Relaxed structures from a DFT study of Si in place of Al at the 180° domain wall on (10-10) in wurtzite AlN

They can include metastable forms and reference structures, such as a clean host or a free molecule. Learned potentials proposed many of the starting structures, and made any amorphous part.

The defect with the wall at one place (Al107N108Si, charge +1), relaxed in r2SCAN+rVV10:
216
Lattice="10.0516 0 0 0 9.1249 0 0.0001 1.5206 23.7574" pbc="T T T"
N 2.688 2.197 0.929
Al 4.597 2.197 0.929
N 7.715 2.197 0.931
Al 9.623 2.197 0.931
N 2.688 5.238 0.929
Al 4.597 5.238 0.929
N 7.715 5.238 0.931
Al 9.623 5.238 0.931
N 2.688 8.28 0.929
Al 4.597 8.28 0.929
N 7.714 8.28 0.93
Al 9.623 8.28 0.93
N 0.194 0.676 1.78
Al 2.071 0.676 1.765
N 5.22 0.676 1.777
Al 7.097 0.676 1.766
N 0.194 3.718 1.782
Al 2.071 3.718 1.767
N 5.22 3.718 1.778
Al 7.098 3.718 1.768
N 0.194 6.76 1.779
Al 2.071 6.76 1.765
N 5.22 6.759 1.777
Al 7.097 6.76 1.766
N 2.698 0.676 3.534
Al 4.586 0.676 3.531
N 7.724 0.676 3.535
Al 9.612 0.676 3.534
N 2.698 3.718 3.535
Al 4.587 3.718 3.533
N 7.725 3.718 3.536
Al 9.613 3.718 3.538
N 2.698 6.759 3.533
Al 4.586 6.759 3.531
N 7.724 6.76 3.535
Al 9.612 6.76 3.534
N 0.186 2.194 4.418
Al 2.079 2.196 4.404
N 5.212 2.196 4.411
Al 7.104 2.197 4.405
N 0.186 5.241 4.418
Al 2.078 5.239 4.404
N 5.212 5.239 4.411
Al 7.104 5.239 4.405
N 0.185 8.28 4.416
Al 2.078 8.28 4.403
N 5.211 8.28 4.41
Al 7.103 8.28 4.403
N 2.696 2.195 6.171
Al 4.588 2.197 6.161
N 7.726 2.195 6.172
Al 9.615 2.194 6.168
N 2.696 5.24 6.171
Al 4.588 5.239 6.161
N 7.726 5.241 6.172
Al 9.616 5.242 6.168
N 2.697 8.28 6.168
Al 4.588 8.28 6.159
N 7.722 8.28 6.172
Al 9.611 8.28 6.164
Al 2.077 0.674 7.037
N 5.208 0.675 7.048
Al 7.097 0.676 7.036
Al 2.076 3.718 7.037
N 5.211 3.718 7.045
Al 7.101 3.718 7.037
Al 2.077 6.762 7.037
N 5.208 6.76 7.048
Al 7.097 6.759 7.036
N 0.185 0.666 7.067
N 0.185 3.718 7.051
N 0.185 6.769 7.067
N 2.689 0.669 8.807
Al 4.59 0.675 8.797
N 7.723 0.676 8.807
Al 9.604 0.691 8.805
N 2.697 3.718 8.803
Al 4.589 3.718 8.794
N 7.724 3.718 8.804
Al 9.615 3.718 8.797
Al 9.604 6.745 8.805
N 2.689 6.767 8.807
Al 4.59 6.76 8.797
N 7.723 6.759 8.807
N 0.187 2.196 9.684
Al 2.076 2.199 9.666
N 5.205 2.196 9.677
Al 7.09 2.201 9.667
N 0.187 5.24 9.684
Al 2.075 5.237 9.666
N 5.205 5.239 9.677
Al 7.09 5.235 9.667
Al 2.085 8.28 9.678
N 5.224 8.28 9.684
Al 7.103 8.28 9.656
N 0.146 8.28 9.777
N 2.7 2.19 11.432
Al 4.587 2.195 11.437
N 7.738 2.196 11.429
Al 9.605 2.203 11.429
N 2.7 5.245 11.432
Al 4.587 5.241 11.436
N 7.738 5.239 11.429
Al 9.605 5.234 11.429
N 2.717 8.28 11.43
Al 4.592 8.28 11.436
N 7.841 8.28 11.433
Si 9.61 8.28 11.435
N 0.142 6.845 12.23
N 0.142 9.716 12.23
N 0.182 3.718 12.276
Al 2.096 3.718 12.278
N 5.198 3.718 12.273
Al 7.106 3.718 12.276
Al 7.124 6.75 12.281
Al 2.104 6.768 12.27
N 5.224 6.766 12.266
Al 2.103 9.793 12.27
N 5.224 9.794 12.266
Al 7.124 9.811 12.282
Al 0.275 3.718 14.133
N 2.18 3.718 14.121
Al 5.29 3.718 14.129
N 7.2 3.718 14.119
Al 0.259 6.771 14.132
N 2.156 6.758 14.105
Al 5.303 6.762 14.128
N 7.213 6.763 14.119
Al 0.259 9.789 14.133
N 2.155 9.802 14.105
Al 5.303 9.799 14.128
N 7.213 9.797 14.119
N 9.696 2.192 14.95
N 9.696 5.244 14.95
Al 2.793 2.195 14.963
N 4.669 2.191 14.96
Al 7.817 2.2 14.966
Al 2.793 5.24 14.963
N 4.669 5.244 14.96
Al 7.817 5.236 14.966
Al 2.787 8.28 14.959
N 4.664 8.28 14.959
Al 7.816 8.28 14.976
N 9.692 8.28 14.969
Al 0.277 2.195 16.729
N 2.164 2.195 16.715
Al 5.302 2.196 16.732
N 7.191 2.196 16.719
Al 0.277 5.241 16.728
N 2.164 5.241 16.715
Al 5.302 5.239 16.732
N 7.191 5.239 16.719
Al 0.278 8.28 16.739
N 2.165 8.28 16.713
Al 5.298 8.28 16.733
N 7.186 8.28 16.723
Al 2.784 3.718 17.599
N 4.676 3.718 17.593
Al 7.809 3.718 17.602
N 9.703 3.718 17.587
Al 2.785 6.759 17.602
N 4.676 6.759 17.596
Al 7.809 6.759 17.605
N 9.701 6.759 17.595
Al 2.785 9.801 17.602
N 4.676 9.801 17.596
Al 7.809 9.801 17.606
N 9.701 9.801 17.595
Al 0.271 3.718 19.358
N 2.163 3.718 19.352
Al 5.297 3.718 19.36
N 7.189 3.718 19.355
Al 0.271 6.759 19.362
N 2.163 6.76 19.354
Al 5.297 6.759 19.362
N 7.189 6.759 19.357
Al 0.271 9.801 19.362
N 2.163 9.8 19.354
Al 5.297 9.801 19.363
N 7.189 9.801 19.357
Al 2.789 2.197 20.231
N 4.677 2.197 20.232
Al 7.815 2.197 20.233
N 9.703 2.198 20.231
Al 2.789 5.238 20.231
N 4.677 5.238 20.232
Al 7.814 5.238 20.233
N 9.703 5.237 20.231
Al 2.789 8.28 20.232
N 4.677 8.28 20.233
Al 7.814 8.28 20.234
N 9.703 8.28 20.232
Al 0.279 2.197 21.998
N 2.156 2.197 21.988
Al 5.305 2.197 21.999
N 7.182 2.197 21.99
Al 0.279 5.238 21.999
N 2.156 5.238 21.988
Al 5.305 5.238 21.999
N 7.182 5.238 21.99
Al 0.279 8.28 21.999
N 2.156 8.28 21.989
Al 5.305 8.28 21.999
N 7.182 8.28 21.99
Al 2.779 3.718 22.835
N 4.688 3.718 22.836
Al 7.805 3.718 22.837
N 9.714 3.718 22.838
Al 2.779 6.759 22.835
N 4.688 6.759 22.836
Al 7.805 6.759 22.837
N 9.714 6.759 22.837
Al 2.779 9.801 22.834
N 4.688 9.801 22.836
Al 7.805 9.801 22.836
N 9.714 9.801 22.837

The defect with the wall at one place (Al107N108Si, charge +1), relaxed in r2SCAN+rVV10:
216
Lattice="10.0516 0 0 0 9.1249 0 0.0001 1.5206 23.7574" pbc="T T T"
N 2.689 2.197 0.93
Al 4.598 2.197 0.93
N 7.715 2.197 0.93
Al 9.624 2.197 0.931
N 2.689 5.238 0.929
Al 4.598 5.238 0.93
N 7.716 5.238 0.93
Al 9.624 5.238 0.931
N 2.689 8.28 0.929
Al 4.598 8.28 0.93
N 7.716 8.28 0.929
Al 9.624 8.28 0.93
N 0.194 0.676 1.779
Al 2.072 0.676 1.765
N 5.22 0.676 1.778
Al 7.098 0.676 1.766
N 0.194 3.718 1.782
Al 2.072 3.718 1.767
N 5.22 3.718 1.779
Al 7.098 3.718 1.767
N 0.194 6.76 1.779
Al 2.072 6.759 1.765
N 5.22 6.759 1.777
Al 7.098 6.759 1.766
N 2.697 0.676 3.534
Al 4.585 0.676 3.532
N 7.723 0.676 3.534
Al 9.61 0.676 3.534
N 2.696 3.718 3.535
Al 4.585 3.718 3.533
N 7.724 3.718 3.536
Al 9.611 3.718 3.538
N 2.697 6.76 3.533
Al 4.585 6.759 3.532
N 7.723 6.76 3.534
Al 9.61 6.76 3.533
N 0.184 2.194 4.418
Al 2.077 2.196 4.404
N 5.21 2.196 4.412
Al 7.102 2.197 4.404
N 0.184 5.241 4.418
Al 2.076 5.239 4.404
N 5.21 5.239 4.412
Al 7.102 5.239 4.404
N 0.183 8.28 4.416
Al 2.076 8.28 4.402
N 5.209 8.28 4.411
Al 7.101 8.28 4.403
N 2.693 2.195 6.171
Al 4.585 2.197 6.161
N 7.722 2.195 6.172
Al 9.612 2.194 6.167
N 2.693 5.24 6.171
Al 4.584 5.239 6.161
N 7.722 5.241 6.172
Al 9.612 5.242 6.167
N 2.694 8.28 6.168
Al 4.584 8.28 6.159
N 7.718 8.28 6.171
Al 9.607 8.28 6.163
Al 2.074 0.674 7.038
N 5.204 0.675 7.049
Al 7.093 0.676 7.036
N 0.181 3.718 7.05
Al 2.071 3.718 7.037
N 5.206 3.718 7.046
Al 7.097 3.718 7.037
Al 2.074 6.762 7.038
N 5.204 6.761 7.049
Al 7.093 6.759 7.036
N 0.18 0.666 7.067
N 0.18 6.77 7.067
N 2.684 0.669 8.807
Al 4.583 0.675 8.797
N 7.717 0.677 8.806
Al 9.596 0.691 8.803
N 2.69 3.718 8.802
Al 4.581 3.718 8.793
N 7.717 3.718 8.803
Al 9.607 3.718 8.794
Al 9.597 6.745 8.803
N 2.683 6.767 8.807
Al 4.583 6.761 8.797
N 7.717 6.759 8.806
N 0.18 2.196 9.682
Al 2.071 2.199 9.671
N 5.198 2.196 9.678
Al 7.085 2.201 9.671
N 0.18 5.24 9.682
Al 2.071 5.237 9.671
N 5.198 5.24 9.678
Al 7.086 5.235 9.671
Al 2.081 8.28 9.683
N 5.22 8.28 9.687
Al 7.102 8.28 9.661
N 0.14 8.28 9.779
N 2.682 2.19 11.435
Al 4.584 2.195 11.433
N 7.719 2.196 11.431
Al 9.6 2.204 11.42
N 2.682 5.245 11.435
Al 4.584 5.24 11.433
N 7.719 5.24 11.431
Al 9.6 5.233 11.421
N 2.699 8.28 11.431
Al 4.588 8.28 11.433
N 7.828 8.28 11.433
Si 9.607 8.28 11.433
N 0.179 3.718 12.304
Al 2.072 3.718 12.308
N 5.201 3.718 12.306
Al 7.087 3.718 12.306
Al 7.103 6.748 12.311
N 0.142 6.845 12.257
Al 2.082 6.769 12.3
N 5.223 6.768 12.302
N 0.142 9.716 12.257
Al 2.081 9.792 12.3
N 5.223 9.793 12.302
Al 7.103 9.812 12.311
N 2.701 6.762 14.048
N 2.701 9.799 14.048
N 2.708 3.718 14.057
Al 4.583 3.718 14.076
N 7.73 3.718 14.058
Al 9.604 3.718 14.073
Al 4.585 6.761 14.073
N 7.731 6.763 14.058
Al 9.598 6.772 14.086
Al 4.585 9.8 14.073
N 7.731 9.797 14.058
Al 9.597 9.789 14.087
N 0.182 2.188 14.881
Al 2.093 2.197 14.906
N 5.2 2.195 14.905
Al 7.106 2.198 14.911
N 0.182 5.247 14.881
Al 2.093 5.238 14.906
N 5.2 5.241 14.905
Al 7.106 5.237 14.911
N 0.183 8.28 14.903
Al 2.093 8.28 14.913
N 5.195 8.28 14.909
Al 7.1 8.28 14.915
N 2.178 2.196 16.747
N 2.178 5.24 16.747
Al 0.271 2.194 16.754
Al 5.296 2.196 16.765
N 7.206 2.196 16.752
Al 0.271 5.241 16.754
Al 5.296 5.239 16.765
N 7.206 5.239 16.752
Al 0.275 8.28 16.767
N 2.183 8.28 16.752
Al 5.293 8.28 16.769
N 7.203 8.28 16.754
Al 2.796 3.718 17.595
N 4.673 3.718 17.599
Al 7.823 3.718 17.597
N 9.701 3.718 17.586
Al 2.797 6.758 17.599
N 4.673 6.758 17.602
Al 7.822 6.76 17.599
N 9.7 6.759 17.595
Al 2.797 9.803 17.599
N 4.673 9.802 17.602
Al 7.822 9.801 17.599
N 9.7 9.801 17.595
Al 0.28 3.718 19.361
N 2.169 3.718 19.352
Al 5.306 3.718 19.367
N 7.196 3.718 19.354
Al 0.28 6.758 19.366
N 2.169 6.759 19.355
Al 5.306 6.759 19.37
N 7.196 6.759 19.357
Al 0.28 9.802 19.366
N 2.169 9.801 19.355
Al 5.306 9.801 19.37
N 7.196 9.801 19.357
Al 2.792 2.198 20.231
N 4.682 2.198 20.233
Al 7.818 2.197 20.231
N 9.708 2.198 20.229
Al 2.792 5.238 20.231
N 4.682 5.238 20.233
Al 7.818 5.238 20.231
N 9.708 5.237 20.229
Al 2.792 8.28 20.231
N 4.682 8.28 20.234
Al 7.818 8.28 20.232
N 9.708 8.28 20.23
Al 0.283 2.198 21.999
N 2.16 2.197 21.988
Al 5.309 2.197 22.001
N 7.186 2.197 21.989
Al 0.283 5.238 21.999
N 2.16 5.238 21.988
Al 5.309 5.238 22.001
N 7.186 5.238 21.989
Al 0.283 8.28 21.999
N 2.16 8.28 21.989
Al 5.308 8.28 22.001
N 7.186 8.28 21.99
Al 2.782 3.718 22.835
N 4.691 3.718 22.838
Al 7.808 3.718 22.836
N 9.717 3.718 22.837
Al 2.781 6.759 22.835
N 4.691 6.759 22.837
Al 7.808 6.759 22.836
N 9.717 6.759 22.837
Al 2.781 9.801 22.834
N 4.691 9.801 22.837
Al 7.807 9.801 22.835
N 9.717 9.801 22.836
